Relaxed structures from a DFT study of gaseous Ir(OAc)3; name: tris(acetato)iridium

They can include metastable forms and fragments. An ion may have rearranged or come apart. Learned potentials proposed many of the starting structures.

The neutral form of Ir(OAc)3 (6 C, 9 H, 1 Ir and 6 O atoms, singlet), relaxed in ωB97X-D3(BJ):
22
pbc="F F F"
Ir 0.012 -0.003 -0.02
O 0.513 -1.612 -1.223
C 0.072 -1.005 -2.254
C 0.071 -1.632 -3.61
O -0.395 0.162 -2.043
H 0.895 -2.353 -3.694
H 0.147 -0.858 -4.384
H -0.881 -2.169 -3.744
O 0.257 -0.64 1.935
C -0.837 -1.293 1.882
C -1.376 -2.044 3.056
O -1.454 -1.235 0.768
H -2.006 -1.36 3.646
H -1.994 -2.884 2.716
H -0.552 -2.394 3.691
O 1.465 1.436 -0.346
C 0.797 2.292 0.322
C 1.296 3.678 0.57
O -0.313 1.874 0.791
H 1.893 3.671 1.496
H 1.939 4.003 -0.258
H 0.451 4.366 0.704

The cation of Ir(OAc)3 (6 C, 9 H, 1 Ir and 6 O atoms, charge +1, doublet), relaxed in ωB97X-D3(BJ):
22
pbc="F F F"
Ir 0.009 0 -0.018
O 0.432 -1.585 -1.193
C 0.044 -0.962 -2.249
C 0.033 -1.562 -3.601
O -0.358 0.231 -1.99
H 0.854 -2.286 -3.696
H 0.099 -0.777 -4.364
H -0.922 -2.1 -3.725
O -1.462 -1.179 0.705
C -0.875 -1.285 1.843
C -1.425 -2.039 2.991
O 0.236 -0.637 1.881
H -2.128 -2.805 2.64
H -0.606 -2.482 3.573
H -1.964 -1.326 3.637
O 1.473 1.354 -0.337
C 0.858 2.244 0.355
C 1.387 3.6 0.617
O -0.261 1.812 0.822
H 1.936 3.571 1.573
H 2.08 3.897 -0.18
H 0.558 4.313 0.715

The anion of Ir(OAc)3 (6 C, 9 H, 1 Ir and 6 O atoms, charge -1, doublet), relaxed in ωB97X-D3(BJ):
22
pbc="F F F"
Ir -0.188 -0.224 0.3
O 0.979 -1.862 -1.63
C 0.309 -1.042 -2.269
C 0.305 -1.055 -3.792
O -0.404 -0.115 -1.729
H 0.437 -2.082 -4.161
H 1.156 -0.45 -4.147
H -0.62 -0.616 -4.19
O -1.498 -1.767 0.991
C -1.129 -1.553 2.186
C -1.664 -2.385 3.323
O -0.273 -0.64 2.395
H -1.006 -3.258 3.463
H -1.667 -1.8 4.253
H -2.675 -2.747 3.088
O 1.169 1.281 0.04
C 0.607 2.404 0.325
C 1.514 3.623 0.219
O -0.569 2.519 0.694
H 1.986 3.796 1.201
H 2.309 3.46 -0.522
H 0.922 4.513 -0.038
